Relaxed structures from a DFT study of the aqueous equilibrium [Fe(CN)3(H2O)3] + CN⁻ ⇌ [Fe(CN)4(H2O)2]⁻ + H2O; ligand, in any protonation state: cyanide

They can include metastable forms and fragments. Learned potentials proposed many of the starting structures.

A dissolved species (4 C, 1 Fe, 4 H, 4 N and 2 O atoms, charge -1, sextet), relaxed in B3LYP-D4 in a continuum of water:
15
pbc="F F F"
Fe 0.103 -0.265 -0.234
C 1.115 1.342 -1.223
N 1.68 2.191 -1.793
C -1.044 -1.555 1.033
N -1.661 -2.293 1.698
C 1.77 -1.567 -0.321
N 2.687 -2.288 -0.379
C -0.737 -1.027 -2.022
N -1.187 -1.455 -3.012
O -1.583 1.139 -0.044
O 0.888 0.6 1.632
H -1.351 2.082 -0.077
H 1.146 1.536 1.584
H -2.131 1.03 0.752
H 0.304 0.529 2.406

A dissolved species (4 C, 1 Fe, 2 H, 4 N and 1 O atoms, charge -1, sextet), relaxed in B3LYP-D4 in a continuum of water:
12
pbc="F F F"
Fe 0.278 -0.065 -0.338
C -0.27 1.936 -0.612
N -0.561 3.052 -0.795
C -1.201 0.322 2.747
N -0.685 0.188 1.727
C 0.935 -0.249 -2.357
N 1.296 -0.348 -3.464
C -0.979 -1.729 -0.498
N -1.668 -2.666 -0.612
O 1.878 -0.355 0.516
H 2.664 -0.536 -0.023
H -1.689 0.449 3.71

A dissolved species (4 C, 1 Fe and 4 N atoms, charge -1, sextet), relaxed in B3LYP-D4 in a continuum of water:
9
pbc="F F F"
Fe 0.003 -0.002 -0.002
C -1.408 -0.308 1.422
N -2.221 -0.481 2.242
C -0.903 0.433 -1.763
N -1.425 0.684 -2.777
C 1.128 -1.675 -0.214
N 1.775 -2.639 -0.335
C 1.186 1.548 0.553
N 1.866 2.441 0.873

A dissolved species (4 C, 1 Fe, 4 H, 4 N and 2 O atoms, charge -1, sextet), relaxed in B3LYP-D4 in a continuum of water:
15
pbc="F F F"
Fe -0.341 -0.412 -0.41
C -1.963 0.285 0.832
N -2.87 0.659 1.467
C -0.719 1.041 -1.934
N -0.933 1.821 -2.778
C 1.341 2.219 1.226
N 0.794 1.346 0.711
C 1.658 -0.809 -1.122
N 2.723 -1.029 -1.551
O -1.208 -1.869 -1.189
O 0.263 -1.601 1.35
H -1.67 -1.725 -2.03
H -0.151 -1.341 2.189
H 1.857 3.042 1.711
H 1.218 -1.626 1.527

A dissolved species (4 C, 1 Fe, 4 H, 4 N and 2 O atoms, charge -1, sextet), relaxed in B3LYP-D4 in a continuum of water:
15
pbc="F F F"
Fe 0.402 0.022 0.033
C 0.362 -1.395 -1.574
N 0.38 -2.172 -2.446
C -0.071 1.376 1.625
N -0.293 2.11 2.507
C 1.654 -1.183 1.246
N 2.348 -1.846 1.912
C 2.795 1.757 -1.147
N 1.901 1.124 -0.718
O -1.333 -1.111 0.782
O -1.05 1.176 -1.156
H -1.856 -1.564 0.098
H -1.972 -0.592 1.299
H -1.536 0.663 -1.825
H -1.732 1.635 -0.636

A dissolved species (4 C, 1 Fe, 2 H, 4 N and 1 O atoms, charge -1, sextet), relaxed in B3LYP-D4 in a continuum of water:
12
pbc="F F F"
Fe -0.149 -0.177 -0.165
C -0.681 1.743 -0.711
N -0.984 2.827 -1.022
C -1.097 -1.039 1.459
N -1.643 -1.531 2.365
C 1.58 -0.991 -0.957
N 2.549 -1.454 -1.414
C -2.05 -1.566 -2.304
N -1.346 -1.052 -1.512
O 1.184 0.71 1.327
H 0.739 1.277 1.98
H 1.9 1.254 0.954

A dissolved species (4 C, 1 Fe, 4 H, 4 N and 2 O atoms, charge -1, sextet), relaxed in B3LYP-D4 in a continuum of water:
15
pbc="F F F"
Fe 0.146 -0.147 -0.458
C -1.619 0.972 -1.005
N -2.569 1.564 -1.342
C 1.621 -1.161 0.752
N 2.435 -1.728 1.37
C -0.595 -1.971 -1.299
N -0.994 -2.968 -1.762
C 1.046 2.657 1.27
N 0.74 1.71 0.693
O 1.252 0.364 -1.872
O -1.139 -0.567 1.403
H 1.335 3.552 1.816
H 1.349 -0.248 -2.619
H -2.089 -0.624 1.21
H -0.918 -1.404 1.843

A dissolved species (4 C, 1 Fe, 4 H, 4 N and 2 O atoms, charge -1, sextet), relaxed in B3LYP-D4 in a continuum of water:
15
pbc="F F F"
Fe 0.399 0.822 0.121
C 1.155 -2.6 0.514
N 0.89 -1.488 0.377
C -2.671 -0.513 -0.977
N -1.659 -0.099 -0.613
C -0.528 0.49 2.059
N -1.01 0.353 3.116
C 0.947 0.365 -1.933
N 1.264 0.157 -3.04
O 2.123 1.286 0.74
O -0.249 2.573 -0.168
H 1.403 -3.65 0.643
H -3.624 -0.906 -1.318
H 2.718 0.555 0.97
H -1.159 2.654 -0.492

A dissolved species (4 C, 1 Fe, 2 H, 4 N and 1 O atoms, charge -1, sextet), relaxed in B3LYP-D4 in a continuum of water:
12
pbc="F F F"
Fe 0.024 0.551 -0.186
C 0.254 2.237 -1.465
N 0.381 3.151 -2.181
C 2.015 -0.038 -0.444
N 3.132 -0.34 -0.603
C -0.261 -2.437 1.516
N -0.168 -1.436 0.956
C -1.606 -0.171 -1.281
N -2.518 -0.547 -1.907
O -0.365 1.449 1.364
H -0.348 -3.383 2.044
H -0.541 0.963 2.186

A dissolved species (4 C, 1 Fe, 2 H, 4 N and 1 O atoms, charge -1, sextet), relaxed in B3LYP-D4 in a continuum of water:
12
pbc="F F F"
Fe 0.11 0.127 0.665
C -0.354 2.046 -0.008
N -0.615 3.129 -0.358
C -1.464 -1.234 0.792
N -2.347 -1.993 0.887
C -0.066 -0.647 -2.763
N -0.011 -0.39 -1.642
C 2.051 -0.602 0.472
N 3.14 -1.012 0.378
O 0.219 0.537 2.473
H -0.117 -0.891 -3.821
H -0.546 0.93 2.925

A dissolved species (4 C, 1 Fe, 2 H, 4 N and 1 O atoms, charge -1, sextet), relaxed in B3LYP-D4 in a continuum of water:
12
pbc="F F F"
Fe 0.234 -0.083 0.017
C 0.793 0.744 -1.791
N 1.13 1.197 -2.813
C 0.609 0.886 1.8
N 0.84 1.421 2.812
C 1.975 -1.271 0.147
N 2.937 -1.932 0.214
C -1.027 -1.716 0.032
N -1.728 -2.649 0.041
O -1.537 1.21 -0.136
H -2.071 1.056 -0.934
H -2.156 1.135 0.611

A dissolved species (4 C, 1 Fe, 4 H, 4 N and 2 O atoms, charge -1, sextet), relaxed in B3LYP-D4 in a continuum of water:
15
pbc="F F F"
Fe 0.116 0.118 -0.585
C 0.62 0.412 2.824
N 0.457 0.294 1.69
C 0.446 2.232 -0.709
N 0.619 3.386 -0.788
C -0.367 -0.094 -2.653
N -0.64 -0.192 -3.785
C -1.958 0.463 -0.022
N -3.077 0.677 0.242
O 1.898 -0.448 -0.701
O -0.433 -1.994 -0.148
H 0.772 0.527 3.893
H 2.404 -0.718 0.081
H 0.309 -2.521 0.19
H -1.167 -2.142 0.471

A dissolved species (4 C, 1 Fe, 4 H, 4 N and 2 O atoms, charge -1, sextet), relaxed in B3LYP-D4 in a continuum of water:
15
pbc="F F F"
Fe -0.116 -0.072 -0.343
C -1.517 -1.451 -1.134
N -2.294 -2.2 -1.581
C 2.408 -2.03 -0.643
N 1.491 -1.307 -0.509
C 0.167 0.881 -2.214
N 0.308 1.399 -3.251
C -1.633 1.303 0.266
N -2.481 2.048 0.565
O -0.371 -0.966 1.648
O 1.3 1.327 0.583
H 0.434 -1.36 2.027
H -0.728 -0.381 2.338
H 2.087 0.903 0.968
H 0.944 1.905 1.279

A dissolved species (4 C, 1 Fe, 4 H, 4 N and 2 O atoms, charge -1, doublet), relaxed in B3LYP-D4 in a continuum of water:
15
pbc="F F F"
Fe 0.171 0.043 -0.084
C 0.7 -1.476 1.046
N 1 -2.382 1.721
C 1.685 -0.375 -1.18
N 2.595 -0.633 -1.864
C 1.311 1.251 0.87
N 1.991 1.983 1.475
C -0.371 1.57 -1.201
N -0.704 2.471 -1.867
O -1.422 0.423 1.113
O -1.021 -1.166 -1.186
H -1.589 1.361 1.306
H -1.412 -0.028 1.974
H -1.963 -0.929 -1.145
H -0.971 -2.114 -0.978

A dissolved species (4 C, 1 Fe, 4 H, 4 N and 2 O atoms, charge -1, doublet), relaxed in B3LYP-D4 in a continuum of water:
15
pbc="F F F"
Fe -0.022 0.232 0.063
C 1.171 1.684 0.437
N 1.915 2.552 0.671
C 0.088 0.755 -1.832
N 0.15 1.052 -2.96
C -0.134 -0.303 1.953
N -0.193 -0.633 3.072
C -1.453 1.454 0.42
N -2.34 2.186 0.623
O 1.527 -1.05 -0.191
O -1.323 -1.24 -0.432
H 1.928 -1.068 -1.076
H 1.328 -1.975 0.036
H -0.988 -1.87 -1.093
H -1.655 -1.775 0.308

A dissolved species (4 C, 1 Fe, 4 H, 4 N and 2 O atoms, charge -1, doublet), relaxed in B3LYP-D4 in a continuum of water:
15
pbc="F F F"
Fe 0.08 0.194 -0.127
C 0.413 -2.888 0.431
N 0.288 -1.763 0.231
C -1.743 -0.146 -0.81
N -2.824 -0.347 -1.206
C 0.76 0.061 -1.908
N 1.188 -0.031 -2.992
C -0.176 2.063 -0.469
N -0.329 3.206 -0.657
O 1.747 0.482 0.635
O -0.713 0.31 1.797
H 0.529 -3.951 0.618
H 2.227 1.207 0.208
H -1.443 0.945 1.885
H -0.003 0.657 2.365

A dissolved species (4 C, 1 Fe, 4 H, 4 N and 2 O atoms, charge -1, doublet), relaxed in B3LYP-D4 in a continuum of water:
15
pbc="F F F"
Fe 0.14 0.109 -0.084
C 1.743 -0.529 0.864
N 2.692 -0.919 1.425
C 1.134 0.713 -1.604
N 1.747 1.061 -2.535
C -1.472 0.749 -1.01
N -2.439 1.119 -1.551
C 0.463 1.828 0.699
N 0.635 2.873 1.19
O -0.977 -0.525 1.486
O -0.092 -1.728 -0.901
H -0.612 -0.34 2.368
H -1.892 -0.197 1.503
H -0.763 -1.797 -1.6
H -0.307 -2.417 -0.249

A dissolved species (4 C, 1 Fe, 2 H, 4 N and 1 O atoms, charge -1, doublet), relaxed in B3LYP-D4 in a continuum of water:
12
pbc="F F F"
Fe 0.308 0.003 0.23
C 0.175 -0.316 -1.613
N 0.072 -0.534 -2.756
C 2.136 0.466 -0.087
N 3.259 0.74 -0.261
C -2.673 -0.608 0.957
N -1.578 -0.387 0.686
C -0.104 1.913 0.06
N -0.358 3.051 -0.015
O 0.8 -1.59 0.923
H -3.708 -0.816 1.216
H 1.672 -1.924 0.66

A dissolved species (4 C, 1 Fe, 2 H, 4 N and 1 O atoms, charge -1, doublet), relaxed in B3LYP-D4 in a continuum of water:
12
pbc="F F F"
Fe 0.202 -0.454 0.224
C 0.227 -2.371 0.32
N 0.255 -3.537 0.386
C 1.013 -0.538 -1.558
N 1.518 -0.594 -2.611
C 0.414 2.66 0.047
N 0.332 1.516 0.112
C -1.555 -0.348 -0.434
N -2.653 -0.29 -0.826
O 0.021 -0.328 2.02
H 0.493 3.742 -0.018
H -0.267 0.543 2.338

A dissolved species (4 C, 1 Fe, 2 H, 4 N and 1 O atoms, charge -1, doublet), relaxed in B3LYP-D4 in a continuum of water:
12
pbc="F F F"
Fe -0.084 -0.354 -0.403
C -1.158 -0.766 -1.984
N -1.797 -1.023 -2.928
C -1.625 -0.703 0.745
N -2.547 -0.938 1.422
C -0.356 1.503 -0.513
N -0.521 2.655 -0.608
C 0.895 -0.002 1.225
N 1.479 0.222 2.202
O 1.456 -0.691 -1.295
H 1.985 0.421 3.061
H 2.274 -0.325 -0.924

A dissolved species (4 C, 1 Fe, 2 H, 4 N and 1 O atoms, charge -1, doublet), relaxed in B3LYP-D4 in a continuum of water:
12
pbc="F F F"
Fe -0.097 0.5 -0.047
C 0.393 2.282 -0.684
N 0.682 3.35 -1.061
C 0.353 -0.314 -1.714
N 0.594 -0.791 -2.753
C 1.644 0.197 0.683
N 2.699 0.045 1.16
C -0.54 -1.272 0.568
N -0.792 -2.345 0.933
O -1.659 1.126 0.616
H -2.266 0.505 1.049
H -1.01 -3.284 1.251

A dissolved species with 12 outer waters (4 C, 1 Fe, 28 H, 4 N and 14 O atoms, charge -1, doublet), relaxed in B3LYP-D4 in a continuum of water:
51
pbc="F F F"
Fe -0.069 0.68 -1.403
C 0.829 -0.83 -0.554
N 1.397 -1.721 -0.054
C 0.697 0.079 -3.069
N 1.153 -0.287 -4.079
C 1.549 1.66 -1.036
N 2.536 2.227 -0.776
C -0.873 2.222 -2.318
N -1.344 3.145 -2.858
O -0.853 1.252 0.329
O -1.724 -0.36 -1.801
H -1.528 1.981 0.306
H -0.242 1.423 1.121
H -2.551 0.081 -1.458
H -1.751 -1.28 -1.414
O -2.84 5.076 -1.474
H -3.705 5.238 -1.881
H -2.352 4.516 -2.122
O -2.87 3.029 0.329
H -2.901 3.825 -0.262
H -3.16 3.328 1.204
O -2.502 -0.782 1.421
H -1.846 -0.109 1.136
H -2.516 -0.747 2.389
O 0.143 -4.271 -0.014
H 0.124 -4.651 0.877
H 0.722 -3.48 0.059
O 2.277 -1.137 -6.533
H 1.875 -0.867 -5.675
H 2.055 -2.076 -6.623
O 0.549 1.597 2.482
H 1.524 1.633 2.325
H 0.414 0.72 2.915
O -3.938 0.641 -0.633
H -3.764 0.089 0.155
H -3.675 1.542 -0.338
O 3.277 1.426 1.998
H 3.246 0.443 2.068
H 3.23 1.622 1.043
O 0.364 -0.98 3.497
H -0.24 -1.437 2.89
H 1.267 -1.2 3.164
O 2.856 -1.302 2.343
H 3.549 -1.959 2.589
H 2.49 -1.592 1.479
O -2.106 -2.691 -0.543
H -1.344 -3.286 -0.355
H -2.255 -2.191 0.289
O 4.831 -3.071 3.121
H 4.493 -3.961 3.308
H 5.504 -3.207 2.435

A dissolved species with 12 outer waters (4 C, 1 Fe, 28 H, 4 N and 14 O atoms, charge -1, doublet), relaxed in B3LYP-D4 in a continuum of water:
51
pbc="F F F"
Fe 0.246 -0.015 -0.412
C 1.234 -1.388 0.589
N 1.802 -2.189 1.221
C 1.32 -0.528 -1.921
N 1.953 -0.908 -2.825
C 1.569 1.343 -0.056
N 2.342 2.185 0.177
C -0.731 1.389 -1.378
N -1.326 2.234 -1.924
O -0.689 0.444 1.277
O -1.134 -1.305 -0.972
H -1.204 1.29 1.36
H -1.208 -0.286 1.708
H -2.064 -1.159 -0.623
H -0.94 -2.287 -0.914
O -3.931 1.696 -0.234
H -3.345 1.851 -0.995
H -3.413 2.065 0.517
O -3.556 -1.021 0.054
H -3.243 -1.188 0.968
H -3.741 -0.051 0.005
O 3.144 4.828 0.559
H 2.936 3.872 0.416
H 3.844 5.033 -0.079
O -2.102 -1.567 2.379
H -1.592 -2.411 2.307
H -2.341 -1.475 3.313
O -1.468 4.614 -0.196
H -1.36 3.971 -0.924
H -0.617 5.115 -0.148
O -0.551 -3.804 1.963
H -0.508 -4.54 2.592
H 0.344 -3.41 1.951
O -0.676 -3.9 -0.853
H -0.603 -4.044 0.114
H 0.238 -3.981 -1.213
O -2.086 2.705 1.582
H -2.198 3.03 2.488
H -1.799 3.484 1.031
O 3.446 -1.904 -5.032
H 2.793 -2.218 -5.675
H 2.909 -1.553 -4.285
O 1.849 -3.908 -2.005
H 1.947 -2.989 -2.316
H 1.9 -4.447 -2.809
O 3.321 -4.104 2.674
H 3.305 -3.808 3.596
H 2.803 -3.424 2.187
O 0.816 6.145 -0.05
H 0.701 6.829 0.627
H 1.665 5.691 0.184
